Relaxed structures: Cu(001) on Mo2C(110) (ζ-Fe2N structure)

The metal film is strained to fit the substrate, and the learned potential PET-MAD placed it. DFT then relaxed the substrate's upper half and the film's two nearest planes, with the rest of the film rigid.

The interface (12 C, 24 Cu and 24 Mo atoms), relaxed in r2SCAN+rVV10:
60
Lattice="0 5.1975 0 -7.6644 0 0 0 0 27.9583" pbc="T T F"
Mo -7.199 0.388 5.5
Mo -3.366 2.209 5.5
C -6.528 3.788 5.952
C -2.696 4.009 5.951
Mo -0.825 3.112 6.355
Mo -4.656 4.683 6.356
Mo -1.97 0.374 7.127
Mo -5.802 2.224 7.127
C -3.885 1.293 7.166
C -0.053 1.306 7.166
Mo -3.101 3.03 8.102
Mo -6.932 4.766 8.102
Mo -4.404 0.393 8.992
Mo -0.571 2.206 8.992
Mo -5.556 3.013 9.909
Mo -1.724 4.783 9.909
C -7.485 3.898 9.95
C -3.652 3.898 9.95
Mo -6.748 0.425 10.873
C -4.81 1.292 10.866
C -0.984 1.306 10.875
Mo -2.917 2.183 10.883
Mo -0.243 3.011 11.806
Mo -4.07 4.788 11.809
Mo -1.552 0.41 12.698
Mo -5.366 2.191 12.696
C -0.767 3.884 13.645
Mo -6.507 4.85 13.582
Mo -2.702 2.99 13.679
C -4.61 3.931 13.661
Mo -3.857 0.465 14.589
Mo -0.017 2.133 14.565
C -5.804 1.224 14.702
C -1.963 1.341 14.685
Mo -5.101 2.963 15.377
Mo -1.074 4.864 15.382
Cu -2.403 1.752 16.671
Cu -3.009 4.18 16.813
Cu -4.857 0.901 17.113
Cu -7.428 1.1 17.093
Cu -7.497 3.551 17.088
Cu -5.153 3.688 17.638
Cu -1.306 5.032 18.606
Cu -3.671 2.346 18.843
Cu -1.226 2.424 18.813
Cu -6.46 5.025 18.945
Cu -6.371 2.288 18.972
Cu -3.748 5.031 18.994
Cu -7.631 1.088 20.609
Cu -5.076 1.088 20.609
Cu -2.521 1.088 20.609
Cu -7.631 3.687 20.609
Cu -5.076 3.687 20.609
Cu -2.521 3.687 20.609
Cu -6.354 2.387 22.389
Cu -3.799 2.387 22.389
Cu -1.244 2.387 22.389
Cu -6.354 4.986 22.389
Cu -3.799 4.986 22.389
Cu -1.244 4.986 22.389

The substrate's slab alone (12 C and 24 Mo atoms), relaxed in r2SCAN+rVV10:
36
Lattice="0 5.1975 0 -7.6644 0 0 0 0 27.9583" pbc="T T F"
Mo -7.199 0.388 5.5
Mo -3.366 2.209 5.5
C -6.528 3.788 5.952
C -2.696 4.009 5.951
Mo -0.825 3.112 6.355
Mo -4.656 4.683 6.356
Mo -1.97 0.374 7.127
Mo -5.802 2.224 7.127
C -3.885 1.293 7.166
C -0.053 1.306 7.166
Mo -3.101 3.03 8.102
Mo -6.932 4.766 8.102
Mo -4.404 0.393 8.992
Mo -0.571 2.206 8.992
Mo -5.556 3.013 9.909
Mo -1.724 4.783 9.909
C -7.485 3.898 9.95
C -3.652 3.898 9.95
Mo -6.738 0.421 10.862
C -4.805 1.295 10.861
C -0.973 1.304 10.86
Mo -2.906 2.178 10.862
Mo -0.231 2.993 11.817
Mo -4.063 4.803 11.817
Mo -1.532 0.432 12.702
Mo -5.365 2.166 12.702
C -4.583 3.903 13.639
C -0.751 3.893 13.639
Mo -2.665 2.973 13.686
Mo -6.497 4.822 13.686
Mo -3.813 0.517 14.452
Mo -7.645 2.082 14.452
C -5.774 1.188 14.858
C -1.941 1.411 14.858
Mo -5.101 2.987 15.305
Mo -1.271 4.809 15.305

The strained film alone (24 Cu atoms), relaxed in r2SCAN+rVV10:
24
Lattice="0 5.1975 0 -7.6644 0 0 0 0 27.9583" pbc="T T F"
Cu -5.429 0.587 17.735
Cu -2.874 0.587 17.735
Cu -0.319 0.587 17.735
Cu -5.429 3.186 17.735
Cu -2.874 3.186 17.735
Cu -0.319 3.186 17.735
Cu -6.706 1.887 19.404
Cu -4.151 1.887 19.404
Cu -1.597 1.887 19.404
Cu -6.706 4.486 19.404
Cu -4.151 4.486 19.404
Cu -1.597 4.486 19.404
Cu -5.427 0.588 21.139
Cu -2.873 0.588 21.139
Cu -0.318 0.588 21.139
Cu -5.427 3.187 21.139
Cu -2.873 3.187 21.139
Cu -0.318 3.187 21.139
Cu -6.705 1.888 22.92
Cu -4.15 1.888 22.92
Cu -1.595 1.888 22.92
Cu -6.705 4.486 22.92
Cu -4.15 4.486 22.92
Cu -1.595 4.486 22.92
